Relaxed structures from a DFT study of the reaction Pt(MeCp)Me3 → Pt(MeCp)Me2* + Me* (dissociative adsorption) on Ru(0001), with a quarter layer of O in hcp hollows (2×2)

They can include metastable forms and reference structures, such as a clean host or a free molecule. Learned potentials proposed many of the starting structures, and made any amorphous part.

A slab (C9H16O4PtRu64), relaxed in r2SCAN+rVV10 with the first 32 atoms held:
94
Lattice="10.788 0 0 -5.394 9.3427 0 0 0 27.5" pbc="T T F"
Ru 0 1.557 6
Ru 2.697 1.557 6
Ru 5.394 1.557 6
Ru 8.091 1.557 6
Ru -1.348 3.893 6
Ru 1.349 3.893 6
Ru 4.046 3.893 6
Ru 6.743 3.893 6
Ru -2.697 6.229 6
Ru 0 6.229 6
Ru 2.697 6.229 6
Ru 5.394 6.229 6
Ru -4.045 8.564 6
Ru -1.348 8.564 6
Ru 1.349 8.564 6
Ru 4.046 8.564 6
Ru 1.349 0.779 8.126
Ru 4.045 0.779 8.126
Ru 6.743 0.779 8.126
Ru 9.44 0.779 8.126
Ru 0 3.114 8.126
Ru 2.697 3.114 8.126
Ru 5.394 3.114 8.126
Ru 8.091 3.114 8.126
Ru -1.348 5.45 8.126
Ru 1.349 5.45 8.126
Ru 4.046 5.45 8.126
Ru 6.743 5.45 8.126
Ru -2.697 7.786 8.126
Ru 0 7.786 8.126
Ru 2.697 7.786 8.126
Ru 5.394 7.786 8.126
Ru -0.007 1.562 10.217
Ru 5.391 1.559 10.218
Ru -2.703 6.226 10.225
Ru 2.691 6.23 10.217
Ru 2.694 1.53 10.269
Ru 8.088 1.54 10.29
Ru -1.336 3.911 10.279
Ru 1.324 3.91 10.272
Ru 4.067 3.909 10.274
Ru 6.724 3.903 10.289
Ru -0.006 6.202 10.273
Ru 5.388 6.199 10.276
Ru -4.025 8.58 10.262
Ru -1.372 8.579 10.262
Ru 1.372 8.581 10.277
Ru 4.017 8.578 10.278
Ru 2.692 3.114 12.269
Ru -0.007 7.786 12.268
Ru 5.398 7.791 12.294
Ru -2.687 7.868 12.341
Ru 1.435 0.746 12.353
Ru 3.953 0.722 12.357
Ru 6.812 0.721 12.366
Ru 9.358 0.725 12.357
Ru 8.1 3.146 12.357
Ru 0.01 3.205 12.354
Ru 5.372 3.197 12.359
Ru -1.277 5.424 12.375
Ru 1.261 5.408 12.367
Ru 4.112 5.392 12.361
Ru 6.646 5.4 12.371
Ru 2.684 7.874 12.369
O 0.003 1.549 13.492
O 5.369 1.524 13.489
O 2.694 6.221 13.504
O -2.76 6.241 13.594
H -4.671 8.222 14.055
H 8.501 2.364 14.331
C 8.176 3.298 14.822
H 4.796 7.077 14.757
H 5.977 2.925 15.008
H 0.1 4.947 14.988
C 5.675 7.696 14.952
H -1.667 8.02 15.084
H 0.189 3.208 15.232
C 6.854 3.447 15.353
C -0.251 4.125 15.628
H 5.399 8.522 15.613
H -3.017 9.067 15.616
C -1.733 4.052 15.66
Pt -3.638 6.474 15.67
C -2.467 8.146 15.819
C 6.897 4.28 16.465
H 0.145 4.306 16.629
C -2.511 4.69 16.65
H -2.057 8.167 16.83
H 6.095 4.399 17.177
H 5.318 6.626 17.52
C 6.368 6.922 17.496
H -2.091 5.112 17.553
H -4.348 7.994 17.674
H 6.915 6.389 18.276

A slab (C9H16O4PtRu64), relaxed in r2SCAN+rVV10 with the first 32 atoms held:
94
Lattice="10.788 0 0 -5.394 9.3427 0 0 0 27.5" pbc="T T F"
Ru 0 1.557 6
Ru 2.697 1.557 6
Ru 5.394 1.557 6
Ru 8.091 1.557 6
Ru -1.348 3.893 6
Ru 1.349 3.893 6
Ru 4.046 3.893 6
Ru 6.743 3.893 6
Ru -2.697 6.229 6
Ru 0 6.229 6
Ru 2.697 6.229 6
Ru 5.394 6.229 6
Ru -4.045 8.564 6
Ru -1.348 8.564 6
Ru 1.349 8.564 6
Ru 4.046 8.564 6
Ru 1.349 0.779 8.126
Ru 4.045 0.779 8.126
Ru 6.743 0.779 8.126
Ru 9.44 0.779 8.126
Ru 0 3.114 8.126
Ru 2.697 3.114 8.126
Ru 5.394 3.114 8.126
Ru 8.091 3.114 8.126
Ru -1.348 5.45 8.126
Ru 1.349 5.45 8.126
Ru 4.046 5.45 8.126
Ru 6.743 5.45 8.126
Ru -2.697 7.786 8.126
Ru 0 7.786 8.126
Ru 2.697 7.786 8.126
Ru 5.394 7.786 8.126
Ru -0.004 1.56 10.218
Ru 5.389 1.561 10.218
Ru -2.703 6.231 10.22
Ru 2.693 6.231 10.218
Ru 2.694 1.529 10.279
Ru 8.086 1.53 10.276
Ru -1.326 3.91 10.275
Ru 1.322 3.908 10.275
Ru 4.068 3.908 10.277
Ru 6.715 3.909 10.277
Ru -0.004 6.201 10.275
Ru 5.392 6.202 10.28
Ru -4.024 8.581 10.278
Ru -1.375 8.58 10.279
Ru 1.37 8.581 10.277
Ru 4.02 8.58 10.278
Ru 2.693 3.116 12.273
Ru 8.088 3.116 12.272
Ru -0.002 7.786 12.274
Ru 5.388 7.788 12.311
Ru 1.43 0.744 12.366
Ru 3.964 0.734 12.375
Ru 6.815 0.734 12.371
Ru 9.351 0.745 12.362
Ru -0.004 3.21 12.37
Ru 5.392 3.206 12.372
Ru -1.272 5.406 12.372
Ru 1.263 5.406 12.37
Ru 4.114 5.395 12.364
Ru 6.666 5.394 12.366
Ru -2.69 7.879 12.367
Ru 2.682 7.881 12.363
O -0.005 1.565 13.502
O 5.392 1.559 13.51
O -2.702 6.228 13.504
O 2.689 6.229 13.501
H 4.956 7.415 14.183
H -4.201 7.617 14.989
C 5.546 7.931 14.999
H 5.453 9.015 14.953
H 8.576 0.814 15.122
H 4.184 4.985 15.331
H 5.928 5.335 15.403
H 1.763 7.689 15.403
C 4.998 5.329 15.975
C 8.365 0.926 16.19
H 7.401 1.438 16.265
C 2.265 7.767 16.357
H 9.131 1.569 16.625
Pt 4.522 7.221 16.645
H 5.107 4.654 16.826
H -3.699 6.572 16.949
C 2.91 8.947 16.87
H 2.008 5.733 17.228
C 2.382 6.74 17.328
C 6.39 7.173 17.529
H -4.014 8.191 17.606
C 3.436 8.621 18.143
C 3.123 7.248 18.434
H 6.288 6.742 18.526
H 3.986 9.295 18.782
H 3.358 6.718 19.343

A slab (C9H16O4PtRu64), relaxed in r2SCAN+rVV10 with the first 32 atoms held:
94
Lattice="10.788 0 0 -5.394 9.3427 0 0 0 27.5" pbc="T T F"
Ru 0 1.557 6
Ru 2.697 1.557 6
Ru 5.394 1.557 6
Ru 8.091 1.557 6
Ru -1.348 3.893 6
Ru 1.349 3.893 6
Ru 4.046 3.893 6
Ru 6.743 3.893 6
Ru -2.697 6.229 6
Ru 0 6.229 6
Ru 2.697 6.229 6
Ru 5.394 6.229 6
Ru -4.045 8.564 6
Ru -1.348 8.564 6
Ru 1.349 8.564 6
Ru 4.046 8.564 6
Ru 1.349 0.779 8.126
Ru 4.045 0.779 8.126
Ru 6.743 0.779 8.126
Ru 9.44 0.779 8.126
Ru 0 3.114 8.126
Ru 2.697 3.114 8.126
Ru 5.394 3.114 8.126
Ru 8.091 3.114 8.126
Ru -1.348 5.45 8.126
Ru 1.349 5.45 8.126
Ru 4.046 5.45 8.126
Ru 6.743 5.45 8.126
Ru -2.697 7.786 8.126
Ru 0 7.786 8.126
Ru 2.697 7.786 8.126
Ru 5.394 7.786 8.126
Ru -0.005 1.56 10.218
Ru 5.389 1.56 10.218
Ru -2.703 6.231 10.218
Ru 2.693 6.231 10.219
Ru 2.694 1.53 10.277
Ru 8.086 1.529 10.279
Ru -1.326 3.91 10.275
Ru 1.322 3.909 10.275
Ru 4.068 3.91 10.277
Ru 6.716 3.907 10.277
Ru -0.003 6.2 10.275
Ru 5.389 6.202 10.28
Ru -4.026 8.581 10.277
Ru -1.375 8.579 10.277
Ru 1.37 8.582 10.279
Ru 4.019 8.58 10.278
Ru 2.694 3.116 12.272
Ru 8.089 3.116 12.273
Ru -0.003 7.786 12.273
Ru 5.393 7.788 12.31
Ru 1.429 0.745 12.362
Ru 3.965 0.734 12.373
Ru 6.816 0.735 12.375
Ru 9.352 0.743 12.366
Ru -0.003 3.21 12.371
Ru 5.39 3.206 12.372
Ru -1.27 5.407 12.369
Ru 1.265 5.406 12.372
Ru 4.115 5.395 12.365
Ru 6.667 5.394 12.364
Ru -2.689 7.881 12.362
Ru 2.684 7.88 12.367
O -0.004 1.565 13.502
O 5.387 1.56 13.511
O -2.697 6.229 13.5
O 2.694 6.229 13.503
H 5.863 7.454 14.182
H 4.225 7.561 14.995
C 5.251 7.922 15.011
H 5.295 9.01 14.981
H 2.157 0.845 15.122
H 6.632 4.983 15.331
H -1.751 7.739 15.34
H 4.89 5.336 15.418
C 5.825 5.331 15.981
C 2.418 0.95 16.18
H 3.383 1.464 16.213
C -2.234 7.8 16.305
Pt 6.31 7.225 16.639
H 1.67 1.586 16.654
H 5.722 4.659 16.836
C -2.881 8.965 16.846
H 3.759 6.557 17.008
H -1.932 5.758 17.144
C -2.316 6.76 17.265
C 4.462 7.177 17.562
H 4.068 8.192 17.627
C -3.37 8.62 18.128
C -3.036 7.247 18.395
H 4.589 6.768 18.566
H -3.915 9.279 18.787
H -3.24 6.706 19.306

A slab (C9H16O4PtRu64), relaxed in r2SCAN+rVV10 with the first 32 atoms held:
94
Lattice="10.788 0 0 -5.394 9.3427 0 0 0 27.5" pbc="T T F"
Ru 0 1.557 6
Ru 2.697 1.557 6
Ru 5.394 1.557 6
Ru 8.091 1.557 6
Ru -1.348 3.893 6
Ru 1.348 3.893 6
Ru 4.045 3.893 6
Ru 6.743 3.893 6
Ru -2.697 6.228 6
Ru 0 6.228 6
Ru 2.697 6.228 6
Ru 5.394 6.228 6
Ru -4.045 8.564 6
Ru -1.348 8.564 6
Ru 1.348 8.564 6
Ru 4.045 8.564 6
Ru 1.348 0.779 8.126
Ru 4.045 0.779 8.126
Ru 6.743 0.779 8.126
Ru 9.44 0.779 8.126
Ru 0 3.114 8.126
Ru 2.697 3.114 8.126
Ru 5.394 3.114 8.126
Ru 8.091 3.114 8.126
Ru -1.348 5.45 8.126
Ru 1.348 5.45 8.126
Ru 4.045 5.45 8.126
Ru 6.743 5.45 8.126
Ru -2.697 7.786 8.126
Ru 0 7.786 8.126
Ru 2.697 7.786 8.126
Ru 5.394 7.786 8.126
Ru -0.004 1.559 10.219
Ru 5.389 1.559 10.217
Ru -2.702 6.232 10.218
Ru 2.692 6.232 10.218
Ru 2.694 1.53 10.278
Ru 8.087 1.53 10.28
Ru -1.326 3.909 10.275
Ru 1.322 3.909 10.275
Ru 4.068 3.91 10.276
Ru 6.716 3.908 10.277
Ru -0.003 6.201 10.275
Ru 5.388 6.203 10.277
Ru -4.025 8.582 10.28
Ru -1.373 8.58 10.277
Ru 1.371 8.582 10.28
Ru 4.019 8.58 10.278
Ru 2.694 3.117 12.273
Ru 8.09 3.117 12.275
Ru -0.002 7.786 12.274
Ru 5.393 7.786 12.309
Ru 1.432 0.747 12.366
Ru 3.965 0.736 12.372
Ru 6.819 0.735 12.375
Ru 9.353 0.743 12.368
Ru -0.003 3.209 12.372
Ru 5.391 3.206 12.371
Ru -1.27 5.404 12.368
Ru 1.266 5.405 12.371
Ru 4.116 5.395 12.364
Ru 6.665 5.396 12.359
Ru -2.685 7.88 12.364
Ru 2.685 7.878 12.366
O -0.001 1.562 13.505
O 5.391 1.561 13.507
O -2.698 6.228 13.497
O 2.694 6.225 13.504
H 5.958 7.578 14.161
H 4.284 7.318 14.907
C 5.237 7.837 14.994
H 6.768 4.428 15.079
H 5.105 8.914 15.055
H -1.475 5.299 15.549
H -2.28 7.855 15.455
H -3.387 9.247 15.53
C 6.645 4.801 16.087
C -2.996 8.391 16.084
H 4.426 4.676 16.394
C -1.64 5.212 16.624
Pt 6.295 7.066 16.591
C 5.4 4.923 16.791
C 7.694 5.223 16.943
H -1.188 4.273 16.955
H -2.503 8.748 16.989
H 0.337 0.267 17.141
H -1.117 6.029 17.123
C 5.492 8.664 17.625
H 4.408 8.55 17.673
C 5.68 5.425 18.08
C 7.096 5.642 18.177
H -4.88 8.662 18.633
H 4.954 5.644 18.848
H -3.158 5.99 19.048

A slab (C9H16O4PtRu64), relaxed in r2SCAN+rVV10 with the first 32 atoms held:
94
Lattice="10.788 0 0 -5.394 9.3427 0 0 0 27.5" pbc="T T F"
Ru 0 1.557 6
Ru 2.697 1.557 6
Ru 5.394 1.557 6
Ru 8.091 1.557 6
Ru -1.348 3.893 6
Ru 1.349 3.893 6
Ru 4.046 3.893 6
Ru 6.743 3.893 6
Ru -2.697 6.229 6
Ru 0 6.229 6
Ru 2.697 6.229 6
Ru 5.394 6.229 6
Ru -4.045 8.564 6
Ru -1.348 8.564 6
Ru 1.349 8.564 6
Ru 4.046 8.564 6
Ru 1.349 0.779 8.126
Ru 4.045 0.779 8.126
Ru 6.743 0.779 8.126
Ru 9.44 0.779 8.126
Ru 0 3.114 8.126
Ru 2.697 3.114 8.126
Ru 5.394 3.114 8.126
Ru 8.091 3.114 8.126
Ru -1.348 5.45 8.126
Ru 1.349 5.45 8.126
Ru 4.046 5.45 8.126
Ru 6.743 5.45 8.126
Ru -2.697 7.786 8.126
Ru 0 7.786 8.126
Ru 2.697 7.786 8.126
Ru 5.394 7.786 8.126
Ru -0.003 1.563 10.217
Ru 5.389 1.562 10.215
Ru -2.706 6.227 10.225
Ru 2.692 6.225 10.217
Ru 2.694 1.539 10.274
Ru 8.085 1.546 10.284
Ru -1.337 3.894 10.265
Ru 1.33 3.913 10.279
Ru 4.056 3.901 10.277
Ru 6.726 3.902 10.283
Ru 0.006 6.206 10.272
Ru 5.398 6.209 10.276
Ru -4.037 8.576 10.266
Ru -1.365 8.586 10.264
Ru 1.367 8.577 10.272
Ru 4.029 8.572 10.273
Ru 2.686 3.119 12.284
Ru 8.086 3.124 12.341
Ru -1.277 5.391 12.34
Ru -0.02 7.787 12.294
Ru 5.385 7.787 12.315
Ru -2.698 7.903 12.339
Ru 1.429 0.741 12.351
Ru 3.954 0.743 12.355
Ru 6.811 0.718 12.353
Ru 9.353 0.726 12.353
Ru 0.006 3.191 12.352
Ru 5.374 3.194 12.358
Ru 1.253 5.402 12.394
Ru 4.12 5.393 12.351
Ru 6.65 5.391 12.396
Ru 2.69 7.873 12.353
O -0.002 1.542 13.487
O 5.384 1.536 13.493
O 2.715 6.212 13.478
O -2.66 6.293 13.504
C 5.35 7.808 14.436
H 7.944 1.963 14.617
C 8.021 3.053 14.569
Pt -0.692 6.865 14.594
H 6.201 7.223 14.785
H 4.43 7.356 14.813
H 5.432 8.831 14.813
H 5.861 3.542 15.04
H -0.58 3.24 15.087
C 6.903 3.817 15.13
C -1.581 3.637 15.181
H 1.51 8.14 15.224
H -2.645 8.37 15.393
H 1.629 6.41 15.62
C 0.98 7.285 15.651
H -1.09 9.19 15.73
C -1.628 8.242 15.771
C -1.966 4.673 16.009
C 7.39 4.777 15.997
H -1.309 5.224 16.673
H 5.53 5.603 16.669
H 0.705 7.519 16.682
H 6.897 6.715 16.788
H -1.65 7.865 16.796
C 6.596 5.67 16.884
H 6.753 5.393 17.932

A slab (C9H16O4PtRu64), relaxed in r2SCAN+rVV10 with the first 32 atoms held:
94
Lattice="10.788 0 0 -5.394 9.3427 0 0 0 27.5" pbc="T T F"
Ru 0 1.557 6
Ru 2.697 1.557 6
Ru 5.394 1.557 6
Ru 8.091 1.557 6
Ru -1.348 3.893 6
Ru 1.349 3.893 6
Ru 4.046 3.893 6
Ru 6.743 3.893 6
Ru -2.697 6.229 6
Ru 0 6.229 6
Ru 2.697 6.229 6
Ru 5.394 6.229 6
Ru -4.045 8.564 6
Ru -1.348 8.564 6
Ru 1.349 8.564 6
Ru 4.046 8.564 6
Ru 1.349 0.779 8.126
Ru 4.045 0.779 8.126
Ru 6.743 0.779 8.126
Ru 9.44 0.779 8.126
Ru 0 3.114 8.126
Ru 2.697 3.114 8.126
Ru 5.394 3.114 8.126
Ru 8.091 3.114 8.126
Ru -1.348 5.45 8.126
Ru 1.349 5.45 8.126
Ru 4.046 5.45 8.126
Ru 6.743 5.45 8.126
Ru -2.697 7.786 8.126
Ru 0 7.786 8.126
Ru 2.697 7.786 8.126
Ru 5.394 7.786 8.126
Ru -0.001 1.569 10.222
Ru 5.39 1.556 10.214
Ru -2.695 6.227 10.228
Ru 2.689 6.227 10.229
Ru 2.687 1.535 10.276
Ru 8.085 1.536 10.275
Ru -1.348 3.922 10.27
Ru 1.34 3.905 10.259
Ru 4.061 3.894 10.264
Ru 6.725 3.893 10.271
Ru -0.014 6.209 10.287
Ru 5.386 6.205 10.253
Ru -4.034 8.592 10.273
Ru -1.365 8.577 10.269
Ru 1.36 8.578 10.28
Ru 4.019 8.587 10.259
Ru 2.7 3.107 12.319
Ru 8.095 3.118 12.282
Ru -0.005 3.18 12.316
Ru 4.14 5.394 12.335
Ru 6.639 5.385 12.33
Ru -0.003 7.779 12.335
Ru 5.39 7.776 12.277
Ru -2.7 7.892 12.339
Ru 2.719 7.895 12.337
Ru 1.425 0.723 12.401
Ru 3.988 0.738 12.352
Ru 6.825 0.739 12.365
Ru 9.356 0.747 12.356
Ru 5.4 3.195 12.355
Ru 1.298 5.406 12.368
Ru -1.248 5.399 12.474
O -0.017 1.593 13.493
O 5.407 1.55 13.511
O -2.841 6.269 13.498
O 2.777 6.259 13.466
C 2.73 3.111 14.455
C 0.043 5.841 14.528
C 0.211 7.308 14.524
H 0.898 5.157 14.564
Pt -4.332 7.672 14.6
H 1.205 7.74 14.619
H 3.525 2.456 14.818
H 1.771 2.749 14.837
H 2.916 4.12 14.833
H 4.258 8.934 15.219
H 8.246 3.994 15.28
H -0.883 3.396 15.392
H 6.128 5.227 15.393
C -1.063 5.537 15.38
C -0.836 7.814 15.355
H 0.299 0.56 15.634
H -0.989 8.863 15.572
C -1.56 4.181 15.734
H 4.635 6.16 15.705
C 5.259 8.902 15.66
C 5.724 6.172 15.765
C -1.575 6.756 15.868
H -2.415 6.84 16.545
H 5.183 8.545 16.689
H -1.692 4.092 16.815
H 6.036 6.337 16.8

A slab (C9H16O4PtRu64), relaxed in r2SCAN+rVV10 with the first 32 atoms held:
94
Lattice="10.788 0 0 -5.394 9.3427 0 0 0 27.5" pbc="T T F"
Ru 0 1.557 6
Ru 2.697 1.557 6
Ru 5.394 1.557 6
Ru 8.091 1.557 6
Ru -1.348 3.893 6
Ru 1.349 3.893 6
Ru 4.046 3.893 6
Ru 6.743 3.893 6
Ru -2.697 6.229 6
Ru 0 6.229 6
Ru 2.697 6.229 6
Ru 5.394 6.229 6
Ru -4.045 8.564 6
Ru -1.348 8.564 6
Ru 1.349 8.564 6
Ru 4.046 8.564 6
Ru 1.349 0.779 8.126
Ru 4.045 0.779 8.126
Ru 6.743 0.779 8.126
Ru 9.44 0.779 8.126
Ru 0 3.114 8.126
Ru 2.697 3.114 8.126
Ru 5.394 3.114 8.126
Ru 8.091 3.114 8.126
Ru -1.348 5.45 8.126
Ru 1.349 5.45 8.126
Ru 4.046 5.45 8.126
Ru 6.743 5.45 8.126
Ru -2.697 7.786 8.126
Ru 0 7.786 8.126
Ru 2.697 7.786 8.126
Ru 5.394 7.786 8.126
Ru -0.003 1.563 10.217
Ru 5.389 1.562 10.215
Ru -2.706 6.227 10.225
Ru 2.691 6.225 10.217
Ru 2.693 1.539 10.274
Ru 8.084 1.546 10.285
Ru -1.338 3.894 10.265
Ru 1.33 3.912 10.28
Ru 4.055 3.9 10.278
Ru 6.725 3.902 10.282
Ru 0.006 6.205 10.272
Ru 5.397 6.209 10.276
Ru -4.037 8.576 10.266
Ru -1.365 8.586 10.264
Ru 1.367 8.577 10.272
Ru 4.029 8.572 10.272
Ru 2.686 3.119 12.284
Ru 8.087 3.123 12.341
Ru -1.279 5.391 12.339
Ru -0.021 7.787 12.295
Ru 5.385 7.787 12.315
Ru -2.698 7.903 12.34
Ru 1.429 0.74 12.352
Ru 3.955 0.744 12.356
Ru 6.81 0.718 12.353
Ru 9.353 0.725 12.352
Ru 0.005 3.191 12.353
Ru 5.374 3.194 12.357
Ru 1.253 5.402 12.395
Ru 4.12 5.393 12.351
Ru 6.65 5.391 12.395
Ru 2.689 7.873 12.353
O -0.002 1.541 13.486
O 5.384 1.538 13.494
O 2.715 6.213 13.477
O -2.662 6.293 13.505
C 5.349 7.809 14.436
H 7.96 1.957 14.619
C 8.032 3.047 14.57
Pt -0.692 6.853 14.593
H 6.212 7.243 14.787
H 4.438 7.338 14.812
H 5.409 8.834 14.812
H 5.87 3.531 15.039
H -0.569 3.242 15.085
C 6.912 3.808 15.131
C -1.571 3.637 15.178
H 1.519 8.111 15.222
H -2.643 8.358 15.401
H 1.622 6.381 15.626
C 0.98 7.263 15.653
H -1.087 9.176 15.736
C -1.625 8.228 15.775
C -1.959 4.674 16.004
C 7.397 4.772 15.994
H 5.538 5.619 16.641
H -1.302 5.23 16.665
H 0.706 7.502 16.683
H -3.867 6.706 16.804
H -1.644 7.845 16.798
C 6.6 5.665 16.879
H 6.729 5.37 17.926

A slab (C9H16O4PtRu64), relaxed in r2SCAN+rVV10 with the first 32 atoms held:
94
Lattice="10.788 0 0 -5.394 9.3427 0 0 0 27.5" pbc="T T F"
Ru 0 1.557 6
Ru 2.697 1.557 6
Ru 5.394 1.557 6
Ru 8.091 1.557 6
Ru -1.348 3.893 6
Ru 1.348 3.893 6
Ru 4.045 3.893 6
Ru 6.743 3.893 6
Ru -2.697 6.228 6
Ru 0 6.228 6
Ru 2.697 6.228 6
Ru 5.394 6.228 6
Ru -4.045 8.564 6
Ru -1.348 8.564 6
Ru 1.348 8.564 6
Ru 4.045 8.564 6
Ru 1.348 0.779 8.126
Ru 4.045 0.779 8.126
Ru 6.743 0.779 8.126
Ru 9.44 0.779 8.126
Ru 0 3.114 8.126
Ru 2.697 3.114 8.126
Ru 5.394 3.114 8.126
Ru 8.091 3.114 8.126
Ru -1.348 5.45 8.126
Ru 1.348 5.45 8.126
Ru 4.045 5.45 8.126
Ru 6.743 5.45 8.126
Ru -2.697 7.786 8.126
Ru 0 7.786 8.126
Ru 2.697 7.786 8.126
Ru 5.394 7.786 8.126
Ru -0.007 1.563 10.225
Ru 5.386 1.562 10.21
Ru -2.694 6.228 10.227
Ru 2.687 6.231 10.227
Ru 2.693 1.542 10.285
Ru 8.079 1.538 10.273
Ru -1.325 3.895 10.27
Ru 1.317 3.909 10.3
Ru 4.059 3.905 10.284
Ru 6.716 3.905 10.275
Ru 0.01 6.208 10.271
Ru 5.394 6.212 10.264
Ru -4.031 8.573 10.264
Ru -1.372 8.583 10.277
Ru 1.36 8.584 10.273
Ru 4.023 8.577 10.262
Ru 1.421 0.728 12.342
Ru 9.337 0.731 12.344
Ru 2.689 3.123 12.326
Ru 8.083 3.116 12.277
Ru -1.311 5.429 12.321
Ru 4.128 5.414 12.343
Ru -0.005 7.793 12.277
Ru 5.39 7.79 12.314
Ru 2.686 7.894 12.347
Ru 3.965 0.729 12.361
Ru 6.808 0.74 12.365
Ru -0.014 3.211 12.414
Ru 5.402 3.209 12.357
Ru 1.26 5.41 12.414
Ru 6.654 5.398 12.356
Ru -2.695 7.89 12.357
O -0.034 1.49 13.473
O 5.379 1.568 13.511
O -2.721 6.243 13.492
O 2.739 6.284 13.477
H 3.544 2.814 14.297
C 5.398 7.789 14.448
H -2.045 4.48 14.813
H -0.838 6.502 14.798
H 4.509 7.271 14.816
H 6.293 7.286 14.822
H 5.376 8.818 14.816
Pt 0.666 4.248 14.878
H -1.525 2.773 15.01
C 2.794 3.121 15.033
H 0.9 6.872 15.052
H 1.582 1.265 15.316
C -1.328 3.812 15.286
C 0.078 6.199 15.3
C 1.841 2.258 15.648
H 3.472 5.185 15.569
C 2.841 4.335 15.779
H -1.422 3.928 16.37
H -0.105 6.22 16.377
C 1.325 2.908 16.797
C 1.939 4.195 16.867
H -0.375 1.694 17.253
H 1.743 4.94 17.624
C 0.347 2.336 17.76
H -0.195 3.118 18.292
H 0.866 1.726 18.504
